Computed properties of BeAl2Se4 (I-4)

BeAl2Se4 was modelled from BeAl2Te4 (I-4; itself a constructed crystal) by replacing Te by Se.

Method
Structure relaxed by r2SCAN in our DFT code. Also run on that structure: the hybrid HSE06 (VASP). Relaxed separately: PBEsol (our DFT code) and the machine-learned potential PET-OMat-S.

Computing times, on virtual CPUs of a shared AMD EPYC server
Method | k-points | One run
r2SCAN (our DFT code) | 6×6×6 | 57 s on 1 CPU
PBEsol (our DFT code) | 6×6×6 | 31 s on 1 CPU
r2SCAN+rVV10 (our DFT code) | 6×6×6 | 26 s on 1 CPU
TASK (GPAW) | 6×6×6 | not given
HSE06 (VASP) | 3×3×3 | not given
r2SCANh (VASP) | 3×3×3 | not given
PET-OMat-S | n/a | under 1 s on 1 CPU
One run is the wall time to compute the 7-atom cell from scratch, at fixed geometry with those k-points, plus any analysis of its bands, orbitals and charges, which differs between methods.

Structure
data_BeAl2Se4
_symmetry_space_group_name_H-M 'I-4'
_symmetry_Int_Tables_number 82
_cell_length_a 5.381
_cell_length_b 5.381
_cell_length_c 10.838
_cell_angle_alpha 90
_cell_angle_beta 90
_cell_angle_gamma 90
loop_
_atom_site_label
_atom_site_fract_x
_atom_site_fract_y
_atom_site_fract_z
Be1 0 0 0
Al1 0 0 0.5
Al2 0.5 0 0.25
Se1 0.2292 0.2483 0.1251

Be has 4 Se at 2.27 Å; Al has 4 Se at 2.40 to 2.41 Å.

Properties
Property | Method and value
Band gap (eV) | r2SCAN gives 2.94, HSE06 gives 3.36, PBEsol gives 2.26
Formation energy (eV/atom) | r2SCAN gives −0.994, PBEsol gives −0.814, PET-OMat-S gives −0.835
Volume per atom (Å³) | r2SCAN gives 22.41, PBEsol gives 21.85, PET-OMat-S gives 22.81
Mean static permittivity | r2SCAN gives 8.0, PBEsol gives 8.8
Bulk modulus (GPa) | PBEsol gives 49, PET-OMat-S gives 45
Harmonic-mean electron mass (m_e) | r2SCAN gives 0.381, PBEsol gives 0.393
Mean electronic permittivity | r2SCAN gives 5.53, PBEsol gives 6.41
Shear modulus (GPa) | PBEsol gives 31, PET-OMat-S gives 28

In r2SCAN the gap is direct; the valence edge is mainly Se p.

Stability
At 0 K, r2SCAN finds no imaginary vibration at the zone centre.